Relaxed structures from a DFT study of interstitial O near the interface of amorphous Al2O3 on amorphous InGaZn4O7

They can include metastable forms and reference structures, such as a clean host or a free molecule. Learned potentials proposed many of the starting structures, and made any amorphous part.

A periodic cell (Al52Ga11In11O156Zn44), relaxed in r2SCAN:
274
Lattice="11 0 0 0 11 0 0 0 25.5228" pbc="T T T"
O 2.286 0.273 0.077
Zn 0.437 0.926 0.073
Al 3.638 1.395 0.075
O 5.39 3.639 0.063
Zn 3.493 4.297 0.102
O 8.64 7.859 0.208
Al 10.395 4.095 0.417
Ga 6.688 0.622 0.514
Zn 5.268 8.89 0.51
In 7.619 5.928 0.649
Zn 10.615 8.085 0.566
O 7.089 9.845 0.613
O 3.374 8.825 0.706
O 0.63 5.282 0.864
O 3.313 5.854 1.204
Zn 8.813 2.034 1.546
O 6.125 7.348 1.474
O 3.958 1.912 1.74
O 10.575 1.149 1.824
O 9.912 3.615 2.045
O 6.986 1.472 2.131
O 7.298 4.459 2.121
O 0.875 7.835 2.104
In 7.846 8.489 2.176
In 5.637 3.251 2.289
Zn 1.699 6.066 2.338
Zn 4.665 6.556 2.429
Zn 2.527 8.897 2.522
O 8.923 6.63 2.563
Zn 10.926 10.634 2.889
Ga 3.084 0.967 3.092
O 9.573 9.317 3.085
O 1.839 10.592 3.145
Zn 0.185 2.506 3.251
O 4.673 4.881 3.387
In 8.794 4.777 3.586
Zn 10.51 7.586 3.553
O 3.849 7.912 3.631
O 7.001 9.631 3.681
O 4.496 0.024 3.813
O 2.096 2.407 3.811
Zn 6.399 0.684 3.864
O 1.836 5.522 4.271
O 5.588 2.519 4.375
Zn 5.311 8.99 4.445
O 10.157 3.358 4.746
In 3.267 3.899 4.701
Ga 8.703 10.032 4.678
O 10.356 0.177 4.84
Zn 5.675 5.711 4.867
O 0.896 8.341 4.899
Zn 2.593 7.333 5.045
O 9.871 6.315 5.104
O 7.513 5 5.288
Zn 1.063 10.281 5.316
O 7.726 0.462 5.402
O 6.346 7.367 5.547
Zn 4.352 0.548 5.686
In 0.317 4.862 5.688
Zn 9.458 1.605 5.939
Ga 8.116 6.852 5.933
O 8.883 8.681 5.928
O 4.579 4.623 6.119
O 2.504 0.271 6.2
In 6.455 3.236 6.187
O 5.08 9.763 6.222
O 1.806 3.626 6.602
In 10.735 7.951 6.637
O 3.276 7.723 6.809
Zn 6.676 10.796 6.928
Zn 1.538 1.673 6.991
O 5.433 1.458 7.051
O 8.217 2.49 7.175
Zn 5.369 8.136 7.227
O 0.583 6.158 7.421
O 0.814 9.519 7.442
Zn 2.896 9.609 7.398
O 10.742 1.505 7.603
O 8.712 6.852 7.764
Zn 4.675 5.114 7.988
O 6.243 4.041 8.219
Zn 2.352 6.812 8.206
O 6.768 9.618 8.448
Zn 9.716 2.878 8.549
Ga 1.964 3.865 8.478
O 5.588 6.76 8.537
Zn 4.248 1.203 8.562
Zn 0.07 10.852 8.621
Zn 7.005 2.348 8.787
O 2.578 2.155 8.853
Zn 7.296 5.621 8.854
Zn 10.236 5.721 8.926
O 3.87 10.32 8.935
O 3.1 5.139 9.124
In 8.357 8.5 9.149
O 0.397 4.012 9.398
O 8.789 4.473 9.361
O 9.535 10.139 9.683
O 2.363 7.746 9.838
O 5.695 1.4 9.933
O 8.574 2.041 10.08
Zn 5.704 10.237 10.073
O 10.43 7.152 10.228
O 1.18 10.986 10.242
O 7.522 7.083 10.434
Zn 5.521 7.293 10.39
In 2.853 9.621 10.686
Ga 8.568 0.367 10.813
In 2.157 1.718 10.945
Ga 1.075 7.271 11.029
Ga 8.428 3.683 11.104
Zn 3.464 5.116 11.198
O 4.766 8.85 11.255
Ga 5.413 2.478 11.381
O 6.607 3.904 11.355
Zn 0.407 4.406 11.355
Zn 10.801 9.998 11.385
O 7.181 10.364 11.354
O 3.711 3.195 11.512
Zn 8.983 6.947 11.724
O 3.476 0.329 11.819
O 9.61 4.949 11.838
O 4.933 6.14 11.934
O 1.697 5.778 12.029
O 1.19 8.814 12.027
O 0.73 2.668 12.143
O 9.781 0.415 12.187
O 9.391 8.639 12.645
Zn 6.468 5.315 12.757
O 8.465 2.649 12.883
Zn 4.73 7.84 12.974
Zn 7.737 9.572 13.018
O 5.634 1.631 13.128
Ga 10.192 1.98 13.111
Al 4.114 0.538 13.418
O 7.994 6.226 13.616
Zn 0.011 8.589 13.669
Zn 9.662 5.283 13.783
O 3.003 7.529 13.863
Zn 4.313 3.267 14.029
Al 1.992 6.071 13.991
Ga 7.114 2.432 14.101
Zn 1.577 2.698 14.12
O 6.322 8.304 14.119
O 2.736 4.438 14.208
O 0.211 6.677 14.21
O 3.196 1.669 14.305
O 6.187 4.08 14.325
O 4.22 9.985 14.333
O 0.207 1.255 14.41
O 10.546 3.741 14.376
O 7.205 10.611 14.61
O 1.236 9.619 14.824
Al 2.855 8.912 14.93
Al 7.566 7.304 14.971
Al 5.775 9.746 15.256
Al 0.371 10.998 15.539
O 7.787 1.883 15.757
O 9.028 7.836 15.841
Al 8.127 0.176 15.965
Al 5.896 4.766 16.046
O 4.361 5.707 16.011
O 1.81 5.994 15.962
Al 0.181 6.706 16.033
O 9.718 10.427 15.956
O 4.593 3.255 16.142
Al 10.757 3.78 16.095
Al 2.96 4.448 16.12
O 1.494 3.259 16.243
O 6.856 6.357 16.264
O 5.321 0.157 16.554
O 10.086 5.423 16.574
O 3.184 8.398 16.577
O 6.32 8.882 16.718
O 0.916 0.521 17.049
O 7.383 4.142 16.979
Al 9.733 8.965 16.96
Al 4.839 1.788 17.083
O 0.328 8.181 17.054
O 9.849 2.862 17.224
Al 3.529 6.491 17.41
Al 1.619 1.99 17.498
Al 7.958 2.529 17.514
Al 8.507 5.397 17.507
O 7.73 -0.001 17.715
Al 6.415 7.458 17.825
Al 1.918 8.631 17.814
O 3.289 1.545 17.93
O 3.067 4.726 17.916
Al 6.072 10.235 17.978
O 6.156 2.332 18.205
O 5.02 6.558 18.474
O 7.783 6.614 18.596
O 2.422 7.18 18.616
O 9.472 9.417 18.666
O 2.231 10.021 18.807
O 1.086 2.927 18.9
O 8.796 1.886 19.081
Al 10.188 3.082 19.072
O 9.153 4.576 19.07
O 6.002 8.817 19.115
Al 8.929 0.123 19.218
Al 3.336 0.33 19.216
O 5.091 0.122 19.319
Al 2.467 4.152 19.438
Al 5.716 3.116 19.706
O 3.912 3.139 20.11
O 6.436 4.704 20.068
O 1.137 5.276 20.067
Al 8.188 5.62 20.15
Al 5.175 5.944 20.131
O 0.729 8.385 20.092
Al 10.003 8.489 20.06
O 10.7 0.221 20.265
Al 2.025 6.939 20.32
Al 1.217 10.107 20.39
O 9.36 6.975 20.497
Al 5.04 8.663 20.599
O 7.757 10.81 20.553
O 3.548 5.62 20.689
O 2.482 0.397 20.763
Al 6.104 0.358 20.849
O 10.523 3.044 20.917
O 3.297 8.364 20.955
O 5.881 2.079 21.13
O 5.795 7.17 21.282
Al 0.545 4.377 21.432
Al 10.733 1.436 21.613
O 9.532 9.183 21.648
O 5.307 10.011 21.681
Al 4.249 2.653 21.848
O 8.336 5.552 22.027
O 2.122 3.756 22.106
O 1.794 6.673 22.144
Al 9.031 7.286 22.221
Al 8.423 10.51 22.219
O 1.081 9.895 22.31
Al 2.399 0.285 22.545
O 9.238 1.154 22.491
Al 3.215 5.332 22.525
Al 2.821 8.197 22.687
O 3.963 1.18 22.788
O 4.667 4.125 22.807
O 1.064 1.506 22.859
O 6.863 0.344 23.012
O 10.762 4.806 22.974
O 7.653 7.905 23.082
Al 5.957 7.265 23.162
Al 8.929 4.56 23.313
O 4.119 6.937 23.292
O 10.438 7.497 23.321
Al 10.653 9.306 23.348
O 7.511 3.378 23.362
Al 5.109 10.595 23.415
O 3.298 9.873 23.495
Al 7.93 1.681 23.562
Al 0.821 6.364 23.707
Al 1.504 3.142 23.775
O 9.008 9.977 23.874
Al 5.994 4.191 24.02
O 2.228 5.156 24.124
O 5.808 8.924 24.136
O 1.885 7.926 24.245
O 6.413 5.883 24.286
Al 7.752 8.948 24.582
O 2.861 2.716 24.801
O 0.157 2.843 24.974
Al 2.2 9.574 25.049
O 0.34 9.73 25.042
O 5.085 0.462 25.11
O 9.007 4.735 25.07
Zn 3.29 6.938 25.174
O 8.112 1.515 25.283
O 0.145 6.282 25.425

A periodic cell (Al52Ga11In11O156Zn44), relaxed in r2SCAN:
274
Lattice="11 0 0 0 11 0 0 0 25.5228" pbc="T T T"
O 2.225 0.31 0.036
Al 3.65 1.353 0.06
Zn 3.568 4.363 0.076
Zn 0.571 1.26 0.243
O 5.545 3.958 0.172
Zn 2.317 6.903 0.284
O 8.652 7.796 0.261
Al 10.833 4.503 0.411
Zn 5.122 8.61 0.387
Ga 6.67 0.493 0.514
Zn 10.599 7.946 0.493
O 6.981 9.706 0.577
O 3.23 8.798 0.766
In 7.792 5.754 0.967
Zn 8.679 2.468 1.239
O 3.029 5.608 1.449
O 6.091 7.165 1.421
O 3.953 1.914 1.709
O 10.432 1.587 1.836
O 6.874 1.392 2.094
O 0.883 7.626 2.114
In 7.785 8.488 2.139
O 7.79 3.972 2.227
O 10.953 4.476 2.208
In 5.715 3.195 2.293
Zn 4.52 6.525 2.377
Zn 1.409 5.751 2.616
Zn 2.39 8.901 2.61
O 8.739 6.614 2.712
Zn 10.736 10.935 2.821
O 9.571 9.386 2.978
O 1.695 10.683 3.034
Ga 3.069 0.958 3.058
Zn 0.374 2.77 3.193
O 4.915 4.89 3.34
Zn 10.517 7.705 3.579
O 3.829 7.916 3.61
O 6.977 9.601 3.666
Zn 6.357 0.631 3.826
O 2.198 2.43 3.84
In 9.014 4.792 3.779
O 4.44 10.99 3.799
O 5.488 2.511 4.413
Zn 5.276 8.982 4.445
O 2.012 5.479 4.474
Ga 8.682 10.036 4.622
In 3.473 3.846 4.686
O 10.319 0.18 4.815
O 10.275 3.353 4.778
Zn 5.773 5.775 4.856
O 0.961 8.376 4.876
O 10.014 6.294 5.106
Zn 2.656 7.32 5.087
O 7.592 5.037 5.347
Zn 1.049 10.324 5.251
O 7.694 0.456 5.357
O 6.386 7.413 5.582
Zn 4.349 0.58 5.672
In 0.459 4.841 5.795
O 8.971 8.644 5.794
Zn 9.479 1.594 5.932
Ga 8.156 6.889 5.954
O 4.688 4.681 6.112
O 2.497 0.276 6.165
In 6.477 3.252 6.203
O 5.067 9.787 6.208
In 10.792 7.955 6.642
O 1.91 3.593 6.684
O 3.315 7.737 6.844
Zn 6.668 10.815 6.909
Zn 1.573 1.667 7.024
O 5.434 1.475 7.055
O 8.234 2.477 7.151
Zn 5.409 8.18 7.258
O 0.83 9.541 7.431
Zn 2.908 9.629 7.371
O 0.635 6.18 7.473
O 10.76 1.512 7.599
O 8.789 6.926 7.762
Zn 4.716 5.131 7.995
O 6.279 4.045 8.233
Zn 2.409 6.813 8.242
O 6.78 9.605 8.409
Zn 9.743 2.888 8.545
Ga 2.021 3.845 8.549
O 5.63 6.77 8.545
Zn 4.267 1.197 8.581
Zn 0.097 10.861 8.63
Zn 7.023 2.349 8.791
O 2.601 2.128 8.915
Zn 7.328 5.636 8.87
O 3.887 10.311 8.924
Zn 10.277 5.741 8.96
O 3.158 5.136 9.152
In 8.371 8.527 9.198
O 8.825 4.486 9.341
O 0.432 4.018 9.424
O 9.56 10.162 9.674
O 5.72 1.398 9.939
O 2.377 7.741 9.868
O 8.591 2.055 10.064
Zn 5.712 10.232 10.059
O 10.442 7.169 10.26
O 1.189 10.983 10.259
O 7.544 7.076 10.439
Zn 5.539 7.288 10.404
In 2.864 9.623 10.682
Ga 8.589 0.383 10.803
In 2.158 1.711 10.995
Ga 8.438 3.69 11.1
Ga 1.087 7.28 11.061
Zn 3.474 5.126 11.229
O 4.781 8.854 11.248
O 6.614 3.921 11.329
O 7.229 10.314 11.289
Ga 5.426 2.487 11.381
Zn 0.424 4.409 11.384
Zn 10.81 10.007 11.413
O 3.725 3.204 11.548
O 3.501 0.324 11.807
O 9.619 4.945 11.839
Zn 8.992 6.95 11.751
O 4.944 6.152 11.946
O 1.707 5.782 12.045
O 1.206 8.828 12.048
O 9.781 0.433 12.187
O 0.726 2.67 12.167
O 9.409 8.657 12.646
Zn 6.474 5.311 12.76
O 8.442 2.645 12.862
Zn 4.729 7.853 12.977
Zn 7.748 9.588 13.003
O 5.641 1.621 13.109
Ga 10.174 1.998 13.135
Al 4.129 0.536 13.409
O 8 6.234 13.599
Zn 0.017 8.586 13.687
Zn 9.658 5.277 13.793
O 3.004 7.531 13.872
Zn 4.283 3.283 14.006
Al 1.992 6.074 14.024
Ga 7.099 2.43 14.095
Zn 1.563 2.671 14.15
O 6.348 8.333 14.077
O 2.687 4.423 14.22
O 0.205 6.664 14.213
O 3.195 1.662 14.282
O 6.16 4.075 14.31
O 4.226 9.98 14.32
O 0.193 1.237 14.413
O 10.489 3.709 14.39
O 7.201 10.661 14.569
O 1.235 9.623 14.834
Al 2.855 8.92 14.935
Al 7.563 7.314 14.957
Al 5.796 9.763 15.223
Al 0.348 10.987 15.552
O 7.785 1.902 15.741
O 9.052 7.79 15.829
Al 8.118 0.194 15.949
O 9.688 10.404 15.932
Al 5.862 4.776 16.033
O 4.306 5.682 15.987
O 1.795 6.016 15.985
Al 0.145 6.712 16.042
O 4.556 3.247 16.125
Al 10.722 3.755 16.109
Al 2.935 4.418 16.135
O 1.46 3.243 16.248
O 6.771 6.38 16.196
O 5.303 0.16 16.531
O 10.08 5.402 16.581
O 3.17 8.409 16.583
O 6.422 8.921 16.661
O 7.363 4.154 16.968
Al 9.701 8.956 16.959
O 0.863 0.523 17.067
Al 4.798 1.785 17.068
O 0.306 8.195 17.055
O 9.816 2.848 17.248
Al 3.454 6.486 17.373
Al 1.577 1.989 17.525
Al 7.924 2.52 17.519
Al 8.519 5.363 17.534
O 7.718 0.067 17.703
Al 6.384 7.459 17.755
Al 1.895 8.648 17.815
O 3.254 1.53 17.914
O 3.022 4.714 17.925
Al 6.069 10.27 17.947
O 6.119 2.331 18.178
O 4.976 6.558 18.39
O 7.738 6.598 18.544
O 2.373 7.183 18.61
O 9.43 9.437 18.651
O 2.203 10.029 18.822
O 1.054 2.931 18.919
O 5.905 8.832 19.001
O 8.742 1.916 19.117
Al 10.162 3.078 19.113
O 9.138 4.579 19.085
Al 8.916 0.153 19.232
Al 3.3 0.35 19.234
O 5.058 0.123 19.336
Al 2.438 4.179 19.483
Al 5.695 3.103 19.688
O 6.392 4.703 20.036
Al 5.128 5.944 20.034
O 3.891 3.098 20.094
O 1.058 5.287 20.081
O 0.669 8.399 20.102
Al 9.942 8.512 20.055
Al 8.143 5.606 20.152
O 10.658 0.249 20.256
Al 1.942 6.95 20.312
Al 1.162 10.12 20.401
O 9.261 7.01 20.459
Al 4.924 8.696 20.467
O 7.732 10.779 20.54
O 3.51 5.59 20.62
O 2.413 0.42 20.77
Al 6.09 0.333 20.879
O 3.208 8.378 20.939
O 10.503 3.034 20.952
O 5.891 2.07 21.111
O 5.774 7.228 21.086
Al 0.475 4.398 21.476
Al 10.732 1.434 21.66
O 9.513 9.187 21.651
O 5.273 9.943 21.653
Al 4.254 2.602 21.81
O 8.379 5.487 21.998
O 2.103 3.798 22.06
O 1.75 6.647 22.137
Al 8.989 7.249 22.195
Al 8.388 10.466 22.217
O 0.965 10.002 22.337
O 9.225 1.105 22.511
Al 3.235 5.352 22.489
Al 2.34 0.292 22.557
O 3.964 1.113 22.722
Al 2.857 8.109 22.71
O 4.645 4.056 22.778
O 6.811 0.324 22.943
O 1.071 1.582 22.933
Al 5.856 7.434 22.903
O 10.71 4.835 23.046
O 7.588 7.939 22.99
O 4.138 6.902 23.083
O 10.377 7.49 23.307
O 7.477 3.343 23.405
Al 10.598 9.304 23.371
Al 5.051 10.575 23.382
Al 7.888 1.644 23.525
Al 8.822 4.638 23.506
O 3.233 9.853 23.494
Al 0.753 6.342 23.68
Al 1.704 3.224 23.774
O 6.22 5.903 23.848
O 8.94 9.936 23.896
Al 5.958 4.13 23.97
O 2.297 5.111 24.112
O 5.727 8.901 24.082
O 1.881 7.876 24.23
O 7.542 5.736 24.418
Al 7.729 8.844 24.581
O 3.143 2.724 24.691
Al 2.134 9.572 25.026
O 5.074 0.435 25.075
O 0.304 9.599 25.081
O 8.04 1.434 25.247
O 0.591 3.111 25.186
O 9.185 4.359 25.356
O 0.328 6.126 25.461

A periodic cell (Al52Ga11In11O156Zn44), relaxed in r2SCAN:
274
Lattice="11 0 0 0 11 0 0 0 25.5228" pbc="T T T"
Al 3.657 1.345 0.046
Zn 3.57 4.358 0.093
O 5.598 3.926 0.16
O 8.731 7.976 0.216
Zn 0.598 1.337 0.257
Zn 2.379 6.898 0.273
Al 10.699 4.562 0.36
Zn 5.102 8.648 0.378
Zn 10.74 7.953 0.512
Ga 6.657 0.474 0.554
In 7.151 5.478 0.624
O 6.997 9.684 0.595
O 3.224 8.821 0.774
Zn 8.656 2.494 1.214
O 6.01 7.156 1.42
O 3.012 5.59 1.458
O 3.949 1.898 1.702
O 10.406 1.626 1.808
O 6.865 1.369 2.131
O 7.699 4.012 2.146
O 0.886 7.636 2.13
O 10.818 4.522 2.169
In 7.727 8.395 2.178
In 5.672 3.124 2.389
Zn 4.445 6.527 2.443
Zn 1.337 5.743 2.585
Zn 2.364 8.929 2.623
Zn 10.703 10.98 2.818
O 8.793 6.789 2.918
O 9.5 9.475 2.929
O 1.656 10.708 2.978
Ga 3.027 0.966 3.057
Zn 0.325 2.81 3.164
O 4.878 4.869 3.348
Zn 10.447 7.765 3.566
O 3.775 7.92 3.634
In 8.976 4.859 3.669
O 6.911 9.562 3.668
Zn 6.32 0.553 3.826
O 2.158 2.461 3.793
O 4.389 10.978 3.793
O 5.41 2.47 4.457
O 1.935 5.471 4.457
Zn 5.229 8.961 4.476
Ga 8.656 10.033 4.599
O 10.21 3.367 4.721
In 3.401 3.858 4.719
O 10.298 0.193 4.816
Zn 5.745 5.761 4.867
O 0.897 8.377 4.853
Zn 2.575 7.305 5.089
O 9.968 6.252 5.228
O 7.66 0.443 5.341
O 7.551 4.997 5.276
Zn 0.985 10.315 5.313
O 6.37 7.393 5.599
Zn 4.341 0.614 5.661
In 0.391 4.807 5.806
O 8.952 8.647 5.776
Zn 9.46 1.611 5.906
Ga 8.158 6.869 5.915
O 2.485 0.281 6.147
O 4.654 4.675 6.121
In 6.471 3.252 6.195
O 5.027 9.792 6.223
In 10.76 7.919 6.64
O 1.884 3.586 6.668
O 3.292 7.729 6.824
Zn 6.652 10.811 6.906
Zn 1.565 1.653 7.041
O 5.437 1.474 7.069
O 8.226 2.47 7.143
Zn 5.407 8.173 7.26
Zn 2.933 9.633 7.341
O 0.812 9.533 7.396
O 0.641 6.163 7.493
O 10.748 1.505 7.594
O 8.761 6.93 7.758
Zn 4.713 5.129 8.002
O 6.283 4.051 8.223
Zn 2.404 6.817 8.241
O 6.764 9.607 8.409
Zn 9.734 2.878 8.541
Ga 2.012 3.851 8.536
Zn 4.264 1.192 8.584
O 5.617 6.771 8.554
Zn 0.089 10.844 8.616
Zn 7.013 2.345 8.782
O 2.598 2.13 8.897
Zn 7.333 5.644 8.854
O 3.878 10.309 8.924
Zn 10.278 5.735 8.963
O 3.152 5.131 9.153
In 8.357 8.525 9.183
O 8.824 4.484 9.337
O 0.429 3.999 9.426
O 9.553 10.155 9.67
O 5.717 1.395 9.943
O 2.389 7.735 9.874
O 8.582 2.052 10.062
Zn 5.711 10.233 10.065
O 1.187 10.977 10.243
O 10.451 7.161 10.264
O 7.544 7.078 10.44
Zn 5.539 7.286 10.41
In 2.865 9.62 10.682
Ga 8.59 0.381 10.804
In 2.156 1.708 10.978
Ga 8.439 3.688 11.095
Ga 1.095 7.274 11.063
Zn 3.48 5.117 11.228
O 6.618 3.915 11.338
O 4.785 8.855 11.254
O 7.226 10.321 11.301
Ga 5.427 2.484 11.384
Zn 0.426 4.406 11.38
Zn 10.809 9.997 11.399
O 3.724 3.195 11.534
Zn 8.998 6.953 11.744
O 3.492 0.324 11.813
O 9.62 4.942 11.836
O 1.712 5.777 12.048
O 4.948 6.146 11.951
O 1.209 8.827 12.046
O 9.795 0.433 12.177
O 0.738 2.669 12.166
O 9.413 8.656 12.646
Zn 6.482 5.311 12.764
O 8.457 2.643 12.867
Zn 4.738 7.85 12.981
Zn 7.748 9.579 13.006
O 5.647 1.622 13.117
Ga 10.188 1.993 13.129
Al 4.131 0.535 13.413
O 8.009 6.234 13.605
Zn 0.023 8.592 13.685
Zn 9.668 5.279 13.788
O 3.011 7.531 13.87
Zn 4.308 3.272 14.026
Al 2.001 6.073 14.013
Ga 7.116 2.427 14.099
Zn 1.58 2.679 14.142
O 6.35 8.321 14.094
O 2.72 4.428 14.216
O 0.213 6.671 14.212
O 3.207 1.662 14.296
O 6.185 4.074 14.32
O 4.234 9.98 14.322
O 0.206 1.243 14.413
O 10.516 3.721 14.387
O 7.215 10.639 14.584
O 1.245 9.624 14.836
Al 2.864 8.918 14.934
Al 7.575 7.309 14.966
Al 5.796 9.757 15.237
Al 0.365 10.993 15.552
O 7.802 1.891 15.748
O 9.051 7.81 15.839
O 9.711 10.41 15.945
Al 8.132 0.182 15.957
Al 5.889 4.774 16.043
O 4.34 5.696 15.994
O 1.811 6.011 15.97
Al 0.17 6.712 16.039
O 4.583 3.25 16.137
Al 10.749 3.768 16.105
Al 2.957 4.436 16.125
O 1.485 3.252 16.245
O 6.817 6.37 16.226
O 5.327 0.156 16.532
O 10.099 5.412 16.586
O 3.189 8.412 16.583
O 6.377 8.897 16.686
O 7.387 4.151 16.979
Al 9.724 8.959 16.968
O 0.882 0.529 17.066
Al 4.824 1.778 17.074
O 0.327 8.19 17.058
O 9.841 2.86 17.242
Al 3.5 6.493 17.39
Al 1.603 1.993 17.516
Al 7.951 2.524 17.515
Al 8.539 5.366 17.54
O 7.737 0.021 17.707
Al 6.42 7.452 17.786
Al 1.915 8.647 17.813
O 3.272 1.52 17.91
O 3.049 4.729 17.912
Al 6.078 10.243 17.958
O 6.15 2.321 18.182
O 5.015 6.553 18.423
O 7.775 6.595 18.574
O 2.404 7.19 18.613
O 9.464 9.417 18.67
O 2.198 10.026 18.83
O 1.081 2.935 18.914
O 8.771 1.904 19.096
Al 10.187 3.071 19.102
O 9.165 4.574 19.097
O 5.978 8.816 19.062
Al 8.936 0.14 19.223
Al 3.311 0.335 19.228
O 5.07 0.116 19.304
Al 2.479 4.182 19.459
Al 5.721 3.087 19.692
O 3.913 3.099 20.059
O 6.441 4.677 20.053
O 1.112 5.286 20.074
Al 5.181 5.922 20.063
O 0.701 8.396 20.143
Al 9.969 8.482 20.075
Al 8.172 5.598 20.17
O 10.663 0.257 20.259
Al 2 6.955 20.32
Al 1.162 10.136 20.407
O 9.3 6.977 20.505
Al 5.023 8.634 20.545
O 7.745 10.803 20.532
O 3.553 5.583 20.616
Al 6.088 0.327 20.836
O 2.431 0.428 20.772
O 10.527 3.033 20.948
O 3.288 8.338 20.954
O 5.87 2.048 21.112
O 5.855 7.153 21.171
Al 0.558 4.364 21.447
O 9.508 9.185 21.649
O 5.287 9.966 21.644
Al 10.748 1.434 21.671
Al 4.21 2.602 21.789
O 2.177 3.756 22.046
O 8.403 5.482 22.068
O 1.814 6.632 22.136
Al 9.032 7.232 22.243
Al 8.414 10.5 22.191
O 0.949 10.061 22.341
O 9.228 1.14 22.512
Al 3.279 5.343 22.482
Al 2.341 0.309 22.568
O 3.961 1.125 22.743
O 4.674 4.062 22.723
Al 2.947 8.08 22.725
O 1.075 1.614 22.948
O 6.828 0.299 22.966
O 10.796 4.798 23.013
O 4.188 6.855 23.126
Al 5.953 7.21 23.054
O 7.64 7.878 23.066
O 7.486 3.325 23.336
O 10.456 7.502 23.28
Al 8.958 4.483 23.393
Al 10.608 9.314 23.366
Al 5.061 10.569 23.366
Al 7.876 1.628 23.542
O 3.254 9.845 23.478
Al 0.815 6.348 23.67
Al 1.715 3.259 23.792
Al 5.984 4.155 23.876
O 8.95 9.971 23.874
O 2.337 5.099 24.091
O 6.415 5.815 24.104
O 5.754 8.876 24.079
O 1.939 7.87 24.225
Al 7.66 8.949 24.51
O 3.168 2.74 24.697
Al 2.147 9.58 25.008
O 5.073 0.397 25.089
O 0.327 9.584 25.059
O 0.604 3.187 25.214
O 9.102 4.213 25.174
O 7.992 1.428 25.262
O 0.4 6.122 25.443
O 2.215 0.332 25.508
O 8.795 6.528 25.469
